Relaxed crystal structures

Cs2TaCl6 (Fm-3m), relaxed in r2SCAN+rVV10:
{"group": "Fm-3m", "cell": {"a": 10.217}, "sites": [["Cs", "8c", 0.25, 0.25, 0.25], ["Ta", "4a", 0, 0, 0], ["Cl", "24e", 0.2365, 0, 0]]}

K2ThCl6 (I4/mmm), relaxed in r2SCAN+rVV10:
{"group": "I4/mmm", "cell": {"a": 10.918, "c": 9.964}, "sites": [["K", "8h", 0.2295, 0.2295, 0], ["Th", "4d", 0, 0.5, 0.25], ["Cl", "8j", 0.1459, 0.5, 0], ["Cl", "16n", 0, 0.2586, 0.1869]]}

K2ThCl6 (P21/c), relaxed in r2SCAN+rVV10:
{"group": "P2_1/n", "cell": {"a": 7.031, "b": 8.043, "c": 9.97, "beta": 93.78}, "sites": [["Th", "2a", 0, 0, 0], ["K", "4e", 0.5398, 0.908, 0.2557], ["Cl", "4e", 0.1177, 0.038, 0.2589], ["Cl", "4e", 0.6823, 0.1692, 0.0511], ["Cl", "4e", 0.1679, 0.29, 0.9444]]}

K2UCl6 (I4/mmm), relaxed in r2SCAN+rVV10:
{"group": "I4/mmm", "cell": {"a": 10.823, "c": 9.844}, "sites": [["K", "8h", 0.2328, 0.2328, 0], ["U", "4d", 0, 0.5, 0.25], ["Cl", "8j", 0.1449, 0.5, 0], ["Cl", "16n", 0, 0.2615, 0.1896]]}

BaSr2Cl6 (I4/mmm), relaxed in r2SCAN+rVV10:
{"group": "I4/mmm", "cell": {"a": 10.517, "c": 10.907}, "sites": [["Sr", "8h", 0.2174, 0.2174, 0], ["Ba", "4d", 0, 0.5, 0.25], ["Cl", "8j", 0.1825, 0.5, 0], ["Cl", "16n", 0, 0.2319, 0.1637]]}

Tl2ThCl6 (I4/mmm), relaxed in r2SCAN+rVV10:
{"group": "I4/mmm", "cell": {"a": 11.125, "c": 9.876}, "sites": [["Tl", "8h", 0.2294, 0.2294, 0], ["Th", "4d", 0, 0.5, 0.25], ["Cl", "8j", 0.1418, 0.5, 0], ["Cl", "16n", 0, 0.2614, 0.1881]]}

K2ThCl6 (I4/mmm), relaxed in r2SCAN:
{"group": "I4/mmm", "cell": {"a": 11.071, "c": 10.038}, "sites": [["K", "8h", 0.2293, 0.2293, 0], ["Th", "4d", 0, 0.5, 0.25], ["Cl", "8j", 0.1444, 0.5, 0], ["Cl", "16n", 0, 0.2621, 0.1861]]}
